Relaxed point defects in RbVO3 (Pbcm)

Each is one defect in a periodic cell, named by the atoms that it adds and removes. Nearby atoms may have rearranged, and its site needn't be the most stable one. Unless it was free, the lattice is the bulk crystal's, which may come from another functional.

One V vacancy (O48Rb16V15, charge -1, atomic moments summing to 1.7 μB), loosely relaxed in r2SCAN:
79
Lattice="0 0 -11.4091 -10.594 0 -5.7046 0 11.3965 -5.7046" pbc="T T T"
O -9.786 9.771 -21.389
O -9.887 7.399 -18.667
V -8.192 7.535 -18.616
Rb -10.235 4.602 -18.475
Rb -5.758 10.149 -18.481
O -7.765 8.373 -17.234
O -8.296 2.776 -17.108
Rb -10.305 1.2 -15.686
V -7.717 3.717 -15.68
O -6.066 3.872 -15.682
O -8.432 5.193 -15.679
O -3.357 5.301 -15.69
Rb -5.913 6.925 -15.689
Rb -10.181 7.403 -15.69
V -2.889 9.49 -15.689
O -4.539 9.7 -15.688
O -8.545 10.344 -15.651
O -2.147 10.966 -15.69
O -7.598 11.129 -15.682
O -8.3 2.774 -14.256
O -3.043 2.84 -14.275
O -2.363 8.527 -14.262
O -7.749 8.373 -14.142
O -2.23 5.959 -12.99
Rb -10.236 4.61 -12.908
Rb -5.75 10.148 -12.889
Rb -0.335 10.193 -12.941
O -3.23 0.428 -12.835
V -7.782 1.868 -12.791
V -2.493 1.905 -12.837
Rb -5.016 4.565 -12.845
V -8.188 7.541 -12.761
V -2.823 7.486 -12.848
O -8.504 0.388 -12.733
O -6.13 1.698 -12.736
O -7.451 6.026 -12.728
O -9.883 7.41 -12.714
O -4.47 7.425 -12.73
O -8.358 2.851 -11.397
O -2.996 2.887 -11.412
O -2.137 8.347 -11.408
O -7.593 8.611 -11.372
Rb -4.886 1.187 -9.987
Rb -10.419 1.357 -9.988
V -7.786 3.826 -9.979
V -2.487 3.904 -9.994
O -6.131 3.96 -9.98
O -0.845 4.133 -9.993
O -8.508 5.294 -9.977
O -3.287 5.338 -9.994
Rb -5.746 6.868 -9.986
V -2.651 9.314 -9.984
V -8.122 9.577 -9.981
O -4.278 9.622 -9.98
O -1.752 10.713 -9.987
O -7.36 11.058 -9.975
O -8.352 2.841 -8.564
O -2.991 2.889 -8.574
O -2.123 8.354 -8.563
O -7.593 8.604 -8.596
O -8.497 0.386 -7.212
O -6.124 1.697 -7.223
V -7.775 1.866 -7.162
O -7.45 6.02 -7.227
O -4.463 7.437 -7.243
O -3.224 0.434 -7.14
O -0.838 1.723 -7.129
V -2.489 1.911 -7.145
Rb -5.01 4.572 -7.123
V -2.816 7.496 -7.126
O -2.223 5.969 -6.982
Rb -0.331 10.196 -7.023
O -3.033 2.846 -5.704
O -2.361 8.532 -5.708
Rb -4.901 1.048 -4.28
V -2.559 3.865 -4.281
O -0.916 4.085 -4.278
Rb -0.328 6.905 -4.28
O -0.841 1.717 -1.445

One V vacancy (O48Rb16V15, charge -2, atomic moments summing to 0.8 μB), loosely relaxed in r2SCAN:
79
Lattice="0 0 -11.4091 -10.594 0 -5.7046 0 11.3965 -5.7046" pbc="T T T"
O -9.743 9.683 -21.389
V -8.091 7.419 -18.668
O -9.791 7.364 -18.647
Rb -10.319 4.621 -18.401
Rb -5.941 10.225 -18.285
O -7.572 8.183 -17.277
O -8.312 2.9 -17.116
Rb -10.174 1.14 -15.7
V -7.754 3.836 -15.686
O -6.102 3.977 -15.685
O -3.349 5.23 -15.696
O -8.48 5.312 -15.68
Rb -5.721 6.938 -15.713
Rb -9.856 7.849 -15.677
V -2.823 9.583 -15.69
O -4.47 9.793 -15.695
O -2.056 11.043 -15.688
O -8.771 10.497 -15.607
O -7.713 11.34 -15.632
O -3.038 2.781 -14.281
O -8.317 2.886 -14.264
O -2.32 8.603 -14.264
O -7.551 8.128 -14.094
O -2.216 6.03 -13.05
Rb -5.961 10.214 -13.124
Rb -10.327 4.616 -12.986
O -3.328 0.344 -12.894
O -8.532 0.482 -12.862
Rb -4.951 4.582 -12.868
V -2.807 7.557 -12.865
Rb -0.194 10.144 -12.881
V -2.555 1.799 -12.845
V -7.824 1.966 -12.793
O -4.456 7.485 -12.756
O -6.173 1.8 -12.721
O -9.788 7.356 -12.721
V -8.088 7.4 -12.692
O -7.418 5.863 -12.543
O -3.092 2.774 -11.423
O -8.445 2.93 -11.407
O -2.099 8.361 -11.412
O -7.52 8.57 -11.372
Rb -5.144 1.225 -9.985
Rb -10.377 1.321 -9.996
V -2.528 3.734 -9.997
V -7.877 3.901 -9.979
O -0.878 3.88 -9.998
O -6.22 4.013 -9.97
O -3.259 5.207 -9.996
O -8.599 5.372 -9.964
Rb -5.647 6.852 -9.982
V -2.631 9.315 -9.981
V -8.075 9.519 -9.982
O -4.264 9.57 -9.975
O -1.797 10.746 -9.986
O -7.358 11.019 -9.974
O -3.091 2.776 -8.568
O -8.448 2.919 -8.56
O -2.089 8.363 -8.552
O -7.518 8.565 -8.596
O -7.41 5.884 -7.367
O -0.907 1.594 -7.175
O -6.173 1.793 -7.242
V -7.823 1.965 -7.167
O -4.454 7.489 -7.214
O -3.328 0.346 -7.091
O -8.537 0.486 -7.064
V -2.553 1.8 -7.148
Rb -4.95 4.578 -7.113
V -2.805 7.558 -7.104
Rb -0.181 10.141 -7.096
O -2.215 6.032 -6.919
O -3.031 2.784 -5.712
O -2.315 8.602 -5.706
Rb -4.903 0.98 -4.297
V -2.55 3.795 -4.289
O -0.912 4.04 -4.286
Rb -0.374 6.887 -4.278
O -0.909 1.594 -1.409

O in place of one Rb atom (O49Rb15V16, charge +1), loosely relaxed in r2SCAN:
80
Lattice="0 0 -11.4091 -10.594 0 -5.7046 0 11.3965 -5.7046" pbc="T T T"
O -10.089 9.806 -21.314
V -8.177 7.656 -18.571
O -9.819 7.463 -18.538
Rb -5.582 10.295 -18.455
Rb -10.227 4.498 -18.446
O -8.313 2.719 -17.144
O -7.575 8.511 -17.114
O -0.135 11.089 -15.968
V -7.798 3.664 -15.707
O -6.146 3.848 -15.718
O -8.494 5.168 -15.708
O -3.244 5.26 -15.654
Rb -5.758 6.693 -15.67
V -8.05 9.534 -15.701
V -2.505 9.556 -15.666
O -9.683 9.823 -15.723
O -7.163 10.915 -15.715
O -4.072 9.962 -15.63
O -1.456 11.075 -15.457
O -8.285 2.725 -14.255
O -3.124 2.77 -14.259
O -7.586 8.549 -14.256
O -2.15 8.512 -14.316
Rb -10.219 4.484 -12.967
O -4.462 7.455 -12.952
O -9.837 7.448 -12.894
V -2.816 7.577 -12.856
Rb -5.612 10.285 -12.894
O -8.349 0.293 -12.752
O -6.066 1.732 -12.811
V -7.726 1.822 -12.814
V -2.445 1.908 -12.816
Rb -4.974 4.527 -12.82
O -2.136 6.09 -12.807
V -8.197 7.651 -12.827
O -7.438 6.2 -12.748
Rb -0.34 10.403 -12.679
O -3.064 0.378 -12.626
O -8.295 2.832 -11.421
O -2.92 2.941 -11.42
O -2.332 8.564 -11.436
O -7.79 8.691 -11.361
Rb -10.282 1.257 -9.997
Rb -4.946 1.346 -9.98
V -7.788 3.818 -10
V -2.45 3.929 -9.979
O -6.141 4.02 -10
O -0.831 4.241 -9.981
O -8.529 5.294 -10.008
O -3.302 5.348 -9.964
Rb -5.767 6.869 -10.005
Rb -0.264 6.965 -10.012
V -2.909 9.493 -9.997
V -8.258 9.652 -9.973
O -4.561 9.652 -9.998
O -2.192 10.972 -9.97
O -7.504 11.065 -10.049
O -8.302 2.844 -8.574
O -2.35 8.534 -8.565
O -7.718 8.748 -8.58
O -2.927 2.932 -8.547
Rb -0.346 10.382 -7.403
O -8.383 0.297 -7.277
O -3.107 0.394 -7.279
O -7.427 6.204 -7.276
O -6.095 1.728 -7.178
V -7.754 1.822 -7.181
Rb -4.977 4.544 -7.163
V -2.463 1.917 -7.133
O -2.126 6.135 -7.066
V -2.816 7.618 -7.098
O -0.827 1.812 -6.957
O -4.457 7.483 -6.969
O -3.135 2.809 -5.707
O -2.141 8.646 -5.686
Rb -5.002 1.148 -4.295
V -2.574 3.748 -4.268
O -0.924 3.886 -4.272
Rb -0.416 6.634 -4.318
O -0.81 1.813 -1.588

O in place of one Rb atom (O49Rb15V16, charge +2, atomic moments summing to 0.8 μB), loosely relaxed in r2SCAN:
80
Lattice="0 0 -11.4091 -10.594 0 -5.7046 0 11.3965 -5.7046" pbc="T T T"
O -10.106 9.808 -21.323
V -8.188 7.661 -18.575
Rb -10.22 4.526 -18.489
O -9.83 7.469 -18.543
Rb -5.574 10.265 -18.46
O -8.315 2.723 -17.144
O -7.587 8.514 -17.117
O -0.149 11.091 -15.965
V -7.808 3.662 -15.704
O -6.158 3.861 -15.717
O -8.512 5.165 -15.706
O -3.251 5.256 -15.651
Rb -5.733 6.738 -15.669
V -8.059 9.537 -15.703
V -2.508 9.538 -15.665
O -9.693 9.819 -15.723
O -7.181 10.927 -15.714
O -4.075 9.944 -15.628
O -1.47 11.071 -15.463
O -8.289 2.727 -14.255
O -3.115 2.771 -14.255
O -2.152 8.498 -14.313
O -7.596 8.551 -14.258
Rb -10.212 4.508 -12.921
O -9.843 7.448 -12.892
O -4.462 7.451 -12.942
Rb -5.6 10.253 -12.888
O -6.059 1.73 -12.818
V -7.718 1.831 -12.812
V -2.433 1.908 -12.822
Rb -4.975 4.549 -12.835
O -2.145 6.074 -12.792
O -7.449 6.196 -12.753
V -2.816 7.568 -12.85
V -8.203 7.651 -12.829
O -8.351 0.305 -12.742
Rb -0.339 10.379 -12.684
O -3.063 0.385 -12.631
O -8.275 2.839 -11.421
O -2.907 2.94 -11.412
O -2.331 8.556 -11.432
O -7.797 8.694 -11.364
O -7.525 11.073 -10.055
Rb -10.27 1.244 -10
Rb -4.942 1.316 -9.984
V -7.765 3.822 -10
V -2.449 3.908 -9.978
O -6.116 4.021 -9.996
O -0.827 4.232 -9.978
O -8.511 5.293 -10.01
O -3.305 5.339 -9.966
Rb -5.776 6.901 -10
Rb -0.238 6.994 -10.011
V -2.904 9.491 -9.994
V -8.273 9.655 -9.979
O -4.556 9.65 -9.995
O -2.188 10.972 -9.968
O -8.287 2.853 -8.572
O -2.922 2.935 -8.554
O -2.347 8.524 -8.567
O -7.731 8.754 -8.584
Rb -0.342 10.352 -7.399
O -8.39 0.31 -7.29
O -3.114 0.404 -7.275
O -7.446 6.203 -7.276
O -6.095 1.727 -7.173
V -7.754 1.835 -7.183
V -2.461 1.922 -7.126
Rb -4.979 4.569 -7.145
O -2.136 6.117 -7.079
V -2.816 7.606 -7.102
O -0.825 1.808 -6.962
O -4.458 7.477 -6.979
O -3.129 2.812 -5.706
O -2.146 8.631 -5.687
Rb -4.994 1.128 -4.288
V -2.568 3.75 -4.265
O -0.919 3.896 -4.269
Rb -0.4 6.654 -4.319
O -0.798 1.807 -1.585

One Rb vacancy (O96Rb31V32, charge -1), relaxed in r2SCAN:
159
Lattice="10.594 -11.3965 0 10.594 11.3965 0 10.594 0 11.4091" pbc="T T T"
O 8.32 -2.838 0
O 13.603 -2.842 0.007
O 8.277 8.518 0.008
V 13.396 -7.697 1.426
O 15.051 -7.503 1.426
O 9.789 -7.293 1.418
O 12.673 -6.211 1.43
O 7.388 -6.072 1.421
Rb 15.476 -4.61 1.429
Rb 10.274 -4.506 1.428
V 7.777 -1.877 1.429
V 13.074 -1.865 1.429
V 18.285 -1.933 1.428
O 16.627 -1.788 1.428
O 6.127 -1.727 1.429
O 11.422 -1.701 1.429
O 3.263 -0.438 1.435
O 8.489 -0.39 1.428
O 13.79 -0.382 1.428
O 18.976 -0.448 1.424
Rb 5.652 1.153 1.425
Rb 10.955 1.166 1.424
Rb 16.332 1.16 1.422
V 8.131 3.821 1.423
V 13.429 3.815 1.424
V 18.752 3.862 1.419
O 9.783 3.983 1.423
O 15.08 3.971 1.423
O 7.407 5.302 1.423
O 12.717 5.301 1.425
Rb 10.246 6.869 1.43
Rb 15.546 6.852 1.428
V 13.097 9.501 1.432
O 11.449 9.64 1.434
O 7.591 2.854 2.845
O 12.882 2.854 2.85
O 12.897 -8.636 2.872
O 18.871 -2.872 2.853
O 8.319 -2.836 2.859
O 13.603 -2.84 2.853
O 18.235 2.905 2.864
O 13.634 8.526 2.862
Rb 20.84 -0.981 3.98
Rb 10.975 -6.886 4.204
O 15.114 -9.673 4.304
V 13.454 -9.558 4.304
Rb 16.228 -6.858 4.265
O 13.777 -5.291 4.271
O 19.085 -5.291 4.305
O 11.408 -3.965 4.278
O 16.712 -3.969 4.325
V 7.774 -3.795 4.291
V 13.059 -3.807 4.279
V 18.365 -3.808 4.304
Rb 10.249 -1.136 4.283
Rb 15.552 -1.146 4.285
O 7.425 0.407 4.27
O 12.718 0.403 4.267
O 18.022 0.449 4.273
O 9.788 1.74 4.272
O 15.083 1.734 4.27
V 8.135 1.894 4.275
V 13.432 1.889 4.274
V 18.728 1.943 4.31
Rb 10.957 4.559 4.289
Rb 16.247 4.568 4.259
O 13.773 6.096 4.297
O 19.085 6.119 4.298
O 11.411 7.431 4.268
O 16.716 7.44 4.291
V 13.062 7.585 4.286
Rb 15.537 10.244 4.284
O 23.392 0.332 4.403
O 20.368 1.805 4.443
O 18.178 -8.527 5.688
O 13.604 -2.851 5.704
O 8.318 -2.826 5.713
O 18.932 -2.808 5.697
O 23.497 2.846 5.707
O 12.889 2.853 5.699
O 18.116 2.9 5.72
O 13.6 8.547 5.719
Rb 16.25 -10.24 7.119
V 18.704 -7.55 7.116
O 15.083 -7.417 7.13
O 20.356 -7.401 7.128
O 12.711 -6.098 7.123
O 17.996 -6.06 7.103
Rb 15.527 -4.539 7.133
Rb 20.844 -4.528 7.134
V 13.06 -1.875 7.126
V 18.37 -1.859 7.126
V 23.655 -1.877 7.141
O 11.411 -1.709 7.101
O 16.715 -1.731 7.118
O 8.45 -0.357 7.101
O 13.793 -0.4 7.096
Rb 21.543 1.149 7.103
Rb 16.251 1.157 7.136
V 13.432 3.814 7.132
V 18.706 3.844 7.136
V 24.025 3.815 7.126
O 15.083 3.979 7.127
O 20.357 3.993 7.126
O 12.711 5.297 7.138
Rb 15.529 6.857 7.133
Rb 20.844 6.869 7.134
V 18.37 9.538 7.14
O 16.715 9.665 7.148
O 22.006 -1.71 7.164
O 19.046 -0.358 7.155
O 24.389 -0.402 7.17
Rb 10.948 1.149 7.151
O 17.997 5.333 7.151
O 18.11 -8.496 8.528
O 12.902 2.842 8.548
O 24.197 -2.851 8.565
O 13.597 -2.846 8.551
O 18.912 -2.821 8.557
O 18.178 2.866 8.564
O 23.481 2.852 8.557
O 18.933 8.596 8.574
O 20.361 -9.594 9.804
V 18.722 -9.455 9.937
O 12.793 0.334 9.868
O 16.712 7.428 9.94
Rb 16.244 -6.827 9.998
O 19.085 -5.277 9.965
O 24.37 -5.292 9.997
O 16.716 -3.955 9.976
O 22.001 -3.965 9.991
V 13.06 -3.807 9.984
V 18.368 -3.795 9.977
V 23.653 -3.808 9.989
Rb 15.536 -1.152 9.982
Rb 20.843 -1.136 9.984
Rb 26.144 -1.146 9.979
O 18.02 0.407 9.986
O 23.311 0.403 9.992
O 28.609 0.449 9.974
O 15.111 1.722 9.957
O 20.382 1.74 9.982
O 25.676 1.735 9.986
V 13.452 1.839 9.956
V 18.729 1.894 9.979
V 24.024 1.889 9.982
Rb 16.229 4.539 9.993
Rb 21.551 4.56 9.969
O 19.085 6.106 9.955
O 24.365 6.1 9.971
O 22.003 7.434 10.003
V 18.365 7.589 9.962
Rb 21.567 -6.886 10.052
Rb 20.839 10.419 10.296
O 23.491 -8.628 11.384
O 13.632 -2.867 11.408
O 18.186 2.856 11.408
O 23.476 2.856 11.406
O 28.826 2.906 11.382

One interstitial O atom (O97Rb32V32, charge -2), relaxed in r2SCAN:
161
Lattice="10.594 -11.3965 0 10.594 11.3965 0 10.594 0 11.4091" pbc="T T T"
O 13.616 -2.8 0.007
O 12.851 2.779 0
O 8.311 8.394 0.034
O 7.059 4.883 0.459
Rb 15.609 -4.613 1.339
Rb 5.86 1.281 1.349
Rb 10.476 1.52 1.29
Rb 10.842 -10.19 1.433
O 9.764 -7.345 1.396
O 12.66 -6.116 1.425
O 7.376 -6.047 1.361
Rb 10.278 -4.478 1.375
V 7.72 -1.95 1.376
O 6.069 -1.779 1.369
V 13.094 -1.806 1.432
O 11.454 -1.562 1.417
O 19.122 -0.539 1.414
V 13.436 3.694 1.435
O 15.091 3.83 1.447
V 18.707 3.878 1.394
O 9.645 4.494 1.433
Rb 15.47 6.792 1.38
Rb 10.554 7.102 1.425
V 13.155 9.64 1.424
O 11.511 9.848 1.431
V 13.359 -7.611 1.45
V 18.399 -2.031 1.5
O 16.739 -1.854 1.505
O 8.445 -0.479 1.468
O 13.908 -0.376 1.461
O 3.322 -0.299 1.459
Rb 16.374 1.062 1.476
O 12.764 5.2 1.461
O 14.997 -7.455 1.563
V 8.002 4.6 1.774
O 18.272 -5.349 2.695
O 8.252 -2.922 2.809
O 13.584 -2.833 2.84
O 12.837 2.741 2.842
O 18.179 2.947 2.842
O 13.649 8.61 2.827
O 12.761 -8.562 2.866
O 18.968 -2.884 2.933
O 7.5 3.17 2.867
O 7.328 0.665 4.139
Rb 5.009 -1.083 4.193
Rb 10.051 -0.988 4.152
O 17.999 0.477 4.162
O 20.379 1.791 4.232
O 9.711 1.959 4.21
V 18.726 1.951 4.248
V 8.054 2.151 4.217
O 14.978 -9.67 4.288
V 13.329 -9.524 4.288
Rb 10.932 -6.771 4.298
O 13.617 -5.231 4.342
V 18.378 -4.191 4.252
V 7.731 -3.85 4.261
O 11.313 -3.826 4.253
V 12.969 -3.717 4.281
Rb 15.702 -1.304 4.279
Rb 20.716 -1.126 4.29
O 12.612 0.305 4.331
O 23.226 0.38 4.307
O 15.009 1.596 4.29
V 13.36 1.771 4.275
Rb 16.193 4.506 4.304
Rb 11.017 4.634 4.252
O 19.03 6.057 4.267
O 13.791 6.175 4.275
O 16.673 7.399 4.268
O 11.456 7.532 4.273
V 13.107 7.676 4.274
Rb 15.954 -6.901 4.387
O 16.749 -4.199 4.582
O 19.208 -5.381 5.055
O 18.858 -2.836 5.568
O 18.11 -8.396 5.723
O 8.271 -2.863 5.68
O 13.534 -2.758 5.701
O 12.818 2.788 5.675
O 18.172 2.837 5.699
O 23.411 2.872 5.704
O 13.666 8.625 5.698
O 19.081 -0.464 6.932
V 18.359 -1.951 6.989
O 16.694 -1.783 7.034
O 8.382 -0.347 6.969
O 15.056 3.867 7.036
Rb 16.259 -10.222 7.072
Rb 20.9 -4.48 7.13
V 13.022 -1.791 7.136
V 23.697 -1.815 7.128
O 22.047 -1.681 7.115
O 24.39 -0.322 7.138
Rb 16.355 1.075 7.149
Rb 10.825 1.204 7.103
Rb 21.454 1.161 7.066
V 13.405 3.726 7.094
V 18.711 3.836 7.125
O 20.36 4.058 7.068
O 12.72 5.227 7.11
O 17.91 5.284 7.083
Rb 15.497 6.829 7.116
V 18.312 9.543 7.075
O 16.657 9.664 7.066
O 15 -7.46 7.176
V 18.676 -7.507 7.191
O 20.326 -7.324 7.244
O 12.653 -6.12 7.21
Rb 15.471 -4.535 7.175
O 11.371 -1.635 7.18
O 13.744 -0.313 7.156
V 23.942 3.782 7.173
Rb 20.813 6.9 7.184
O 17.869 -6.1 7.445
O 18.183 -8.62 8.539
O 18.914 -2.906 8.467
O 13.585 -2.782 8.542
O 12.878 2.793 8.547
O 18.241 2.89 8.541
O 24.228 -2.796 8.552
O 23.418 2.776 8.568
O 18.868 8.717 8.569
O 20.556 1.594 9.739
Rb 16.183 4.435 9.728
O 19.149 6.184 9.661
O 18.104 0.245 9.757
O 16.734 -4.011 9.939
V 18.387 -3.829 9.907
Rb 15.669 -1.171 9.937
Rb 20.844 -1.176 9.924
V 18.871 1.738 9.887
O 16.714 7.4 9.872
V 18.364 7.599 9.916
O 20.4 -9.64 9.984
V 18.744 -9.511 9.985
Rb 16.239 -6.87 9.96
Rb 21.596 -6.814 9.96
O 19.142 -5.294 10.003
O 24.387 -5.241 9.979
O 22.03 -3.924 9.98
V 23.68 -3.752 9.984
V 13.076 -3.729 9.984
Rb 26.191 -1.147 10.013
O 23.408 0.285 9.994
O 12.674 0.353 10.023
O 28.656 0.384 10.007
O 15.052 1.66 9.97
O 25.668 1.741 9.973
V 13.405 1.83 9.988
V 24.009 1.815 9.984
O 24.413 6.198 10.015
O 22.022 7.48 10.012
Rb 21.373 4.47 10.06
Rb 20.799 10.262 10.072
O 18.903 -2.841 11.343
O 23.475 -8.569 11.401
O 13.627 -2.753 11.401
O 18.574 2.395 11.391
O 28.784 2.854 11.407
